Relaxed crystal structures

Mg3Ti2VN6 (C2/m), relaxed in r2SCAN:
{"group": "C2/m", "cell": {"a": 5.162, "b": 8.988, "c": 5.244, "beta": 108.5}, "sites": [["V", "2b", 0, 0.5, 0], ["Mg", "2c", 0, 0, 0.5], ["Mg", "4h", 0, 0.666, 0.5], ["Ti", "4g", 0, 0.1695, 0], ["N", "4i", 0.2504, 0, 0.2256], ["N", "8j", 0.2444, 0.3334, 0.2311]]}

Mg2CrTiN4 (C2/m), relaxed in r2SCAN:
{"group": "C2/m", "cell": {"a": 19.836, "b": 2.985, "c": 5.15, "beta": 95.05}, "sites": [["Mg", "4i", 0.1249, 0, 0.375], ["Mg", "4i", 0.3719, 0, 0.1219], ["Cr", "4i", 0.2539, 0, 0.7338], ["Ti", "2a", 0, 0, 0], ["Ti", "2d", 0, 0.5, 0.5], ["N", "4i", 0.0582, 0, 0.6867], ["N", "4i", 0.1958, 0, 0.0706], ["N", "4i", 0.3072, 0, 0.4376], ["N", "4i", 0.4419, 0, 0.8139]]}

LiZn3Ti2V2N8 (P-4), relaxed in r2SCAN:
{"group": "P-4", "cell": {"a": 4.557, "c": 8.896}, "sites": [["Li", "1a", 0, 0, 0], ["Zn", "1d", 0.5, 0.5, 0.5], ["Zn", "2g", 0, 0.5, 0.2456], ["Ti", "1b", 0, 0, 0.5], ["Ti", "1c", 0.5, 0.5, 0], ["V", "2g", 0, 0.5, 0.752], ["N", "4h", 0.286, 0.2426, 0.1318], ["N", "4h", 0.7782, 0.7431, 0.6291]]}

Ca2TiVN4 (R-3m), relaxed in r2SCAN:
{"group": "R-3m", "cell": {"a": 3.092, "c": 32.464}, "sites": [["Ti", "3a", 0, 0, 0], ["V", "3b", 0, 0, 0.5], ["Ca", "6c", 0, 0, 0.2492], ["N", "6c", 0, 0, 0.1334], ["N", "6c", 0, 0, 0.3679]]}

CuZn3Ti4N8 (P1), relaxed in r2SCAN:
{"group": "P1", "cell": {"a": 5.691, "b": 6.566, "c": 5.081, "alpha": 90.39, "beta": 90.51, "gamma": 90.14}, "sites": [["Cu", "1a", 0.083, 0.625, 0], ["Zn", "1a", 0.9135, 0.3794, 0.5063], ["Zn", "1a", 0.5872, 0.8813, 0.0029], ["Zn", "1a", 0.415, 0.1291, 0.5055], ["Ti", "1a", 0.0858, 0.13, 0.0068], ["Ti", "1a", 0.9154, 0.8778, 0.5038], ["Ti", "1a", 0.5833, 0.3799, 0.0047], ["Ti", "1a", 0.4154, 0.6317, 0.5029], ["N", "1a", 0.0714, 0.1187, 0.3843], ["N", "1a", 0.9296, 0.8895, 0.8802], ["N", "1a", 0.5718, 0.3911, 0.3829], ["N", "1a", 0.4301, 0.6201, 0.8766], ["N", "1a", 0.085, 0.6363, 0.3908], ["N", "1a", 0.9106, 0.3668, 0.9082], ["N", "1a", 0.5892, 0.8705, 0.4033], ["N", "1a", 0.4121, 0.1392, 0.9049]]}

Ca3LaNiTi2N6 (I4mm), relaxed in r2SCAN:
{"group": "I4mm", "cell": {"a": 3.74, "c": 27.211}, "sites": [["Ni", "2a", 0, 0, 0], ["La", "2a", 0, 0, 0.5649], ["Ca", "2a", 0, 0, 0.1544], ["Ca", "2a", 0, 0, 0.8499], ["Ca", "2a", 0, 0, 0.4324], ["Ti", "2a", 0, 0, 0.7243], ["Ti", "2a", 0, 0, 0.2765], ["N", "2a", 0, 0, 0.0685], ["N", "2a", 0, 0, 0.6561], ["N", "2a", 0, 0, 0.3438], ["N", "2a", 0, 0, 0.936], ["N", "4b", 0, 0.5, 0.2498]]}

Ca2La2NiTi2N6 (I4/mmm), relaxed in r2SCAN:
{"group": "I4/mmm", "cell": {"a": 3.755, "c": 27.354}, "sites": [["Ni", "2a", 0, 0, 0], ["La", "4e", 0, 0, 0.4344], ["Ca", "4e", 0, 0, 0.1532], ["Ti", "4e", 0, 0, 0.2757], ["N", "4e", 0, 0, 0.0685], ["N", "4e", 0, 0, 0.3432], ["N", "4d", 0, 0.5, 0.25]]}

Ca5La3Ni2Ti4N12 (Amm2), relaxed in r2SCAN:
{"group": "Amm2", "cell": {"a": 5.298, "b": 5.299, "c": 27.296}, "sites": [["Ni", "2b", 0.5, 0, 0], ["Ni", "2a", 0, 0, 0.4996], ["N", "2b", 0.5, 0, 0.0692], ["N", "2a", 0, 0, 0.5679], ["La", "2a", 0, 0, 0.064], ["La", "2b", 0.5, 0, 0.5658], ["Ca", "2b", 0.5, 0, 0.1533], ["Ca", "2a", 0, 0, 0.6534], ["N", "2a", 0, 0, 0.1565], ["N", "2b", 0.5, 0, 0.6567], ["Ti", "2a", 0, 0, 0.2242], ["Ti", "2b", 0.5, 0, 0.7244], ["N", "8f", 0.2505, 0.2495, 0.2502], ["Ti", "2b", 0.5, 0, 0.2759], ["Ti", "2a", 0, 0, 0.7761], ["N", "2b", 0.5, 0, 0.3442], ["N", "2a", 0, 0, 0.8431], ["Ca", "2a", 0, 0, 0.3477], ["Ca", "2b", 0.5, 0, 0.8481], ["La", "2b", 0.5, 0, 0.4341], ["Ca", "2a", 0, 0, 0.931], ["N", "2a", 0, 0, 0.4337], ["N", "2b", 0.5, 0, 0.9342]]}

Ca9La3Ni3Ti5TaN18 (Fmm2), relaxed in r2SCAN:
{"group": "Fmm2", "cell": {"a": 5.29, "b": 15.879, "c": 27.474}, "sites": [["Ni", "4a", 0, 0, 0], ["Ni", "8c", 0, 0.3333, -0.0002], ["La", "4a", 0, 0, 0.5629], ["La", "8c", 0, 0.3334, 0.5635], ["Ca", "4a", 0, 0, 0.1515], ["Ca", "8c", 0, 0.3334, 0.1521], ["Ca", "4a", 0, 0, 0.8533], ["Ca", "8c", 0, 0.33, 0.8523], ["Ca", "4a", 0, 0, 0.4341], ["Ca", "8c", 0, 0.3337, 0.4336], ["Ti", "4a", 0, 0, 0.7229], ["Ti", "8c", 0, 0.3315, 0.7235], ["Ta", "4a", 0, 0, 0.2761], ["Ti", "8c", 0, 0.3326, 0.2769], ["N", "4a", 0, 0, 0.0688], ["N", "8c", 0, 0.3332, 0.0683], ["N", "4a", 0, 0, 0.6564], ["N", "8c", 0, 0.3321, 0.6566], ["N", "4a", 0, 0, 0.3446], ["N", "8c", 0, 0.3334, 0.3435], ["N", "4a", 0, 0, 0.9362], ["N", "8c", 0, 0.3329, 0.936], ["N", "16e", 0.2512, 0.0838, 0.2491], ["N", "8b", 0.25, 0.25, 0.2504]]}

Ca8La4Ni3Ti6N18 (C2/m), relaxed in r2SCAN:
{"group": "C2/m", "cell": {"a": 15.889, "b": 5.294, "c": 13.91, "beta": 100.99}, "sites": [["Ni", "2a", 0, 0, 0], ["Ni", "4i", 0.3336, 0, -0.0008], ["N", "4i", 0.0213, 0, 0.133], ["N", "4i", 0.3558, 0, 0.1336], ["N", "4i", 0.6893, 0, 0.1358], ["Ca", "4i", 0.1905, 0, 0.1399], ["La", "4i", 0.5266, 0, 0.1317], ["La", "4i", 0.8495, 0, 0.1279], ["Ca", "4i", 0.0517, 0, 0.3051], ["Ca", "4i", 0.3825, 0, 0.3044], ["Ca", "4i", 0.7182, 0, 0.3061], ["N", "4i", 0.2183, 0, 0.3148], ["N", "4i", 0.553, 0, 0.3127], ["N", "4i", 0.8851, 0, 0.3118], ["Ti", "4i", 0.2412, 0, 0.4485], ["Ti", "4i", 0.5748, 0, 0.4486], ["Ti", "4i", 0.908, 0, 0.4476], ["N", "4h", 0, 0.2499, 0.5], ["N", "8j", 0.1663, 0.25, 0.5008]]}

Ca8La4Ni3Ti6N18 (I4/mmm), relaxed in r2SCAN:
{"group": "I4/mmm", "cell": {"a": 3.755, "c": 81.382}, "sites": [["Ni", "2a", 0, 0, 0], ["Ni", "4e", 0, 0, 0.4261], ["La", "4e", 0, 0, 0.4786], ["La", "4e", 0, 0, 0.0526], ["Ca", "4e", 0, 0, 0.0966], ["Ca", "4e", 0, 0, 0.3757], ["Ca", "4e", 0, 0, 0.1896], ["Ca", "4e", 0, 0, 0.2826], ["Ti", "4e", 0, 0, 0.1484], ["Ti", "4e", 0, 0, 0.3343], ["Ti", "4e", 0, 0, 0.2413], ["N", "4e", 0, 0, 0.0231], ["N", "4e", 0, 0, 0.4489], ["N", "4e", 0, 0, 0.4048], ["N", "4e", 0, 0, 0.1258], ["N", "4e", 0, 0, 0.3117], ["N", "4e", 0, 0, 0.2187], ["N", "8g", 0, 0.5, 0.157], ["N", "4d", 0, 0.5, 0.25]]}
